Relaxed point defects in Zr6Sb2Si (P-6)

Each is one defect in a periodic cell, named by the atoms that it adds and removes. Nearby atoms may have rearranged, and its site needn't be the most stable one. Unless it was free, the lattice is the bulk crystal's, which may come from another functional.

One interstitial O atom (OSb12Si6Zr36), relaxed in r2SCAN with the lattice free:
55
Lattice="3.8044 -6.5742 -7.9361 -7.5972 0.0072 -7.9366 3.7924 6.5679 -7.9366" pbc="T T T"
Sb 0.007 -0.022 -19.817
Zr -0.951 1.844 -17.939
Zr -1.022 -1.723 -17.813
Zr 2.008 -0.15 -17.764
Zr -2.317 -3.828 -15.878
Zr 1.58 -2.739 -15.884
O 2.67 -0.944 -15.887
Zr -3.142 -0.133 -15.891
Zr 4.619 -0.078 -15.884
Sb -0.17 0.147 -15.889
Zr 1.42 2.787 -15.892
Zr -2.126 3.936 -15.879
Zr 2.009 -0.154 -14.011
Zr -4.694 -4.798 -13.885
Sb 0.001 -4.435 -13.874
Si -3.757 -2.192 -13.91
Zr -1.021 -1.719 -13.944
Sb 3.807 2.129 -13.921
Sb -3.808 2.179 -13.899
Si 0.043 4.384 -13.897
Zr -1.778 6.446 -13.854
Zr -0.954 1.824 -13.837
Si 3.928 -2.32 -13.714
Zr 1.508 2.701 -11.954
Zr -2.322 -3.821 -11.915
Zr 1.707 -2.669 -11.92
Zr 4.494 -0.168 -11.925
Zr -3.086 -0.129 -11.931
Sb 0.024 -0.021 -11.946
Zr -2.098 3.922 -11.884
Si 0.131 4.258 -10.106
Zr -5.574 -0.121 -9.962
Zr 2.022 -0.129 -9.953
Zr 2.886 -4.813 -9.915
Sb 0.002 -4.429 -9.925
Si -3.75 -2.172 -9.94
Si 3.842 -2.214 -9.927
Zr -1.03 -1.719 -9.942
Zr -0.931 1.759 -9.944
Sb -3.796 2.139 -9.939
Sb 3.791 2.157 -9.94
Zr 2.758 4.868 -9.903
Zr 1.685 -2.658 -7.952
Sb 0.021 -0.005 -7.959
Zr -3.086 -0.145 -7.943
Sb -7.514 0.022 -7.937
Zr 1.475 2.727 -7.949
Zr -1.022 -1.729 -5.985
Zr 2.017 -0.12 -5.955
Zr -0.94 1.766 -5.98
Zr 2.749 4.877 -5.978
Zr 1.683 -2.653 -4.007
Zr -3.095 -0.151 -3.952
Sb -0.009 -0.009 -3.986
Zr 1.501 2.696 -3.944
